Relaxed structures: C2/m Pt3Si(10-1) on Fm-3m TiC(100)

2 cells of Pt3Si(10-1) on 9 of TiC(100), with [111] along [011]; the film is strained by +0.5% and −4.9% in the plane and +2.8% along its normal. The learned potential PET-MAD placed the film on the substrate, for up to three pairs of terminations. DFT then relaxed up to 6 Å on each side of the interface, with the rest of the substrate held and the rest of the film rigid, and the same atoms of each slab alone.

The interface (54 C, 60 Pt, 20 Si and 54 Ti atoms), relaxed in r2SCAN+rVV10:
188
Lattice="-9.1767 0 0 -3.0589 -9.1767 0 0 0 40.32" pbc="T T F"
C -9.178 -6.118 7.319
C -6.119 -6.118 7.319
C -3.06 -6.118 7.319
C -9.178 -3.059 7.319
C -6.119 -3.059 7.319
C -3.06 -3.059 7.319
C -6.119 0 7.319
C -3.06 0 7.319
C -0.001 0 7.319
Ti -10.708 -7.647 7.419
Ti -7.649 -7.647 7.419
Ti -4.59 -7.647 7.419
Ti -7.649 -4.588 7.419
Ti -4.59 -4.588 7.419
Ti -1.531 -4.588 7.419
Ti -7.649 -1.529 7.419
Ti -4.59 -1.529 7.419
Ti -1.531 -1.529 7.419
Ti -9.178 -9.175 9.508
Ti -6.119 -9.175 9.508
Ti -3.06 -9.175 9.508
C -10.708 -7.648 9.492
C -7.649 -7.648 9.492
C -4.59 -7.648 9.492
Ti -9.178 -6.116 9.508
Ti -6.119 -6.116 9.508
Ti -3.06 -6.116 9.508
C -7.649 -4.589 9.492
C -4.59 -4.589 9.492
C -1.531 -4.589 9.492
Ti -9.178 -3.057 9.508
Ti -6.119 -3.057 9.508
Ti -3.06 -3.057 9.508
C -7.649 -1.53 9.492
C -4.59 -1.53 9.492
C -1.531 -1.53 9.492
C -9.177 -6.119 11.645
C -6.118 -6.119 11.645
C -3.059 -6.119 11.645
C -9.177 -3.06 11.645
C -6.118 -3.06 11.645
C -3.059 -3.06 11.645
C -6.118 -0.001 11.645
C -3.059 -0.001 11.645
C 0 -0.001 11.645
Ti -10.707 -7.645 11.653
Ti -7.648 -7.645 11.653
Ti -4.589 -7.645 11.653
Ti -7.648 -4.586 11.653
Ti -4.589 -4.586 11.653
Ti -1.53 -4.586 11.653
Ti -7.648 -1.527 11.653
Ti -4.589 -1.527 11.653
Ti -1.53 -1.527 11.653
Ti -12.23 -9.17 13.796
Ti -9.177 -9.172 13.805
Ti -6.126 -9.172 13.795
C -10.703 -7.646 13.807
C -7.653 -7.643 13.825
C -4.588 -7.639 13.817
Ti -9.174 -6.119 13.813
Ti -6.118 -6.106 13.814
Ti -3.06 -6.113 13.81
C -10.706 -4.59 13.829
C -7.643 -4.588 13.828
C -4.594 -4.587 13.814
Ti -9.173 -3.066 13.8
Ti -6.116 -3.064 13.818
Ti -3.064 -3.061 13.807
C -7.645 -1.528 13.824
C -4.591 -1.531 13.821
C -1.532 -1.531 13.798
C -6.122 -9.169 15.934
Ti -4.594 -7.64 15.933
Ti -10.704 -4.593 15.947
Ti -7.645 -1.534 15.939
Ti -1.531 -1.535 15.904
C 0 0.001 15.93
Ti -10.706 -7.642 15.961
Ti -7.641 -7.637 15.957
C -9.169 -6.112 16.009
C -6.123 -6.119 16.014
C -3.056 -6.109 15.994
Ti -7.648 -4.581 15.989
Ti -4.585 -4.577 15.985
C -9.172 -3.062 15.976
C -3.055 -3.064 15.979
C -6.123 -3.049 16.006
Ti -4.598 -1.529 15.96
C -6.117 -0.005 16.007
Ti -9.202 -3.018 18.047
C -1.531 -1.537 18.039
Ti -3.035 -0.014 17.977
Ti -0.029 -0.024 17.984
Ti -9.2 -9.167 18.097
C -10.706 -7.659 18.052
C -4.59 -7.666 18.148
Ti -9.163 -6.127 18.116
Ti -6.092 -6.099 18.134
Ti -3.072 -6.119 18.088
C -4.582 -4.597 18.076
Ti -6.125 -3.044 18.137
Ti -3.024 -3.026 18.08
C -4.586 -1.517 18.14
C -7.635 -7.641 18.205
C -7.641 -4.57 18.18
C -1.525 -4.576 18.239
C -7.672 -1.513 18.199
Pt -11.281 -7.803 20.041
Si -7.392 -7.888 20.072
Si -10.476 -4.603 20.101
Pt -4.59 -4.241 20.091
Pt -4.032 -1.245 20.115
Pt -4.716 -8.505 20.15
Pt -7.879 -4.137 20.24
Pt -8.257 -1.405 20.231
Pt -9.19 -6.41 20.965
Pt -5.949 -6.342 21.126
Pt -9.06 -9.074 21.244
Pt -2.311 -2.893 21.294
Pt -6.112 -2.528 21.584
Pt -2.824 -5.78 21.671
Si -1.038 -0.979 21.88
Si -10.884 -7.921 22.38
Si -7.616 -5.375 22.416
Si -4.356 -3.791 22.411
Pt -6.118 -8.8 22.467
Pt -9.243 -3.558 22.672
Pt -8.006 -1.038 23.02
Pt -3.727 -8.172 23.75
Pt -9.966 -6.201 23.7
Pt -4.923 -5.676 23.675
Pt -4.049 -1.783 23.666
Pt -8.705 -8.709 23.87
Pt -2.518 -4.095 23.916
Pt -6.851 -3.626 23.933
Pt -1.312 -1.59 24.373
Pt -7.405 -6.358 24.552
Si -6.11 -8.337 24.908
Si -2.937 -6.212 24.937
Si -6.139 -1.546 24.925
Si -9.208 -3.528 25.117
Pt -10.772 -8.152 25.646
Pt -4.654 -3.564 25.646
Pt -5.476 -6.142 26.407
Pt -9.519 -5.634 26.396
Pt -8.535 -1.553 26.407
Pt -3.401 -1.045 26.396
Pt -4.185 -8.608 26.516
Pt -8.228 -8.101 26.508
Pt -7.244 -4.019 26.516
Pt -2.11 -3.513 26.508
Pt -2.932 -6.093 27.267
Pt -5.991 -1.504 27.267
Si -7.531 -6.106 27.694
Si -1.413 -1.518 27.694
Si -10.714 -8.104 27.974
Si -4.596 -3.516 27.974
Pt -6.189 -8.065 28.457
Pt -9.248 -3.476 28.457
Pt -10.018 -6.081 29.097
Pt -3.901 -1.493 29.097
Pt -3.599 -8.096 29.206
Pt -4.891 -5.606 29.174
Pt -6.658 -3.508 29.206
Pt -7.95 -1.018 29.174
Pt -8.764 -8.553 29.306
Pt -2.646 -3.965 29.306
Pt -7.496 -6.023 30.024
Pt -1.378 -1.435 30.024
Si -2.87 -6.121 30.383
Si -5.929 -1.533 30.383
Si -6.186 -7.998 30.819
Si -9.245 -3.409 30.819
Pt -10.766 -8.011 31.16
Pt -4.648 -3.422 31.16
Pt -9.552 -5.535 31.898
Pt -3.434 -0.947 31.898
Pt -4.176 -8.412 32.004
Pt -5.498 -5.976 31.971
Pt -7.235 -3.823 32.004
Pt -8.557 -1.388 31.971
Pt -8.208 -7.988 32.086
Pt -2.09 -3.4 32.086
Pt -2.958 -5.911 32.589
Pt -6.017 -1.323 32.589
Si -7.552 -5.948 33.035
Si -1.434 -1.36 33.035

The strained slab of C2/m Pt3Si(10-1) alone (60 Pt and 20 Si atoms), relaxed in r2SCAN+rVV10:
80
Lattice="-9.1767 0 0 -3.0589 -9.1767 0 0 0 26.88" pbc="T T F"
Si -6.107 -8.343 6.847
Si -9.166 -3.754 6.847
Pt -10.729 -8.334 7.342
Pt -4.611 -3.746 7.342
Pt -5.441 -6.297 7.809
Pt -8.5 -1.709 7.809
Pt -8.166 -8.335 7.911
Pt -9.476 -5.89 7.885
Pt -2.049 -3.746 7.911
Pt -3.358 -1.301 7.885
Pt -4.119 -8.751 8.007
Pt -7.178 -4.163 8.007
Pt -2.897 -6.274 8.73
Pt -5.956 -1.686 8.73
Si -7.468 -6.301 9.057
Si -1.351 -1.712 9.057
Si -10.783 -8.158 9.557
Si -4.665 -3.57 9.557
Pt -6.172 -8.242 9.88
Pt -9.231 -3.654 9.88
Pt -4.901 -5.729 10.601
Pt -7.96 -1.141 10.601
Pt -8.773 -8.664 10.732
Pt -10.047 -6.166 10.675
Pt -2.655 -4.076 10.732
Pt -3.93 -1.577 10.675
Pt -3.652 -8.207 10.781
Pt -6.711 -3.618 10.781
Pt -7.48 -6.2 11.435
Pt -1.362 -1.612 11.435
Si -2.938 -6.174 11.912
Si -5.997 -1.585 11.912
Si -6.151 -8.147 12.212
Si -9.21 -3.559 12.212
Pt -10.752 -8.159 12.628
Pt -4.634 -3.571 12.628
Pt -5.457 -6.148 13.389
Pt -9.5 -5.641 13.379
Pt -8.516 -1.56 13.389
Pt -3.382 -1.052 13.379
Pt -4.166 -8.615 13.499
Pt -8.209 -8.108 13.49
Pt -7.225 -4.026 13.499
Pt -2.091 -3.52 13.49
Pt -2.913 -6.099 14.25
Pt -5.972 -1.511 14.25
Si -7.511 -6.113 14.677
Si -1.394 -1.524 14.677
Si -10.695 -8.111 14.956
Si -4.577 -3.523 14.956
Pt -6.17 -8.071 15.439
Pt -9.229 -3.483 15.439
Pt -9.999 -6.088 16.079
Pt -3.881 -1.499 16.079
Pt -3.58 -8.103 16.188
Pt -4.871 -5.613 16.156
Pt -6.639 -3.514 16.188
Pt -7.93 -1.025 16.156
Pt -8.745 -8.56 16.288
Pt -2.627 -3.971 16.288
Pt -7.477 -6.03 17.007
Pt -1.359 -1.442 17.007
Si -2.851 -6.128 17.365
Si -5.91 -1.539 17.365
Si -6.166 -8.005 17.802
Si -9.225 -3.416 17.802
Pt -10.747 -8.017 18.143
Pt -4.629 -3.429 18.143
Pt -9.532 -5.542 18.88
Pt -3.414 -0.954 18.88
Pt -4.156 -8.418 18.987
Pt -5.479 -5.983 18.953
Pt -7.215 -3.83 18.987
Pt -8.537 -1.395 18.953
Pt -8.188 -7.995 19.068
Pt -2.07 -3.407 19.068
Pt -2.938 -5.918 19.571
Pt -5.997 -1.33 19.571
Si -7.532 -5.955 20.017
Si -1.414 -1.367 20.017
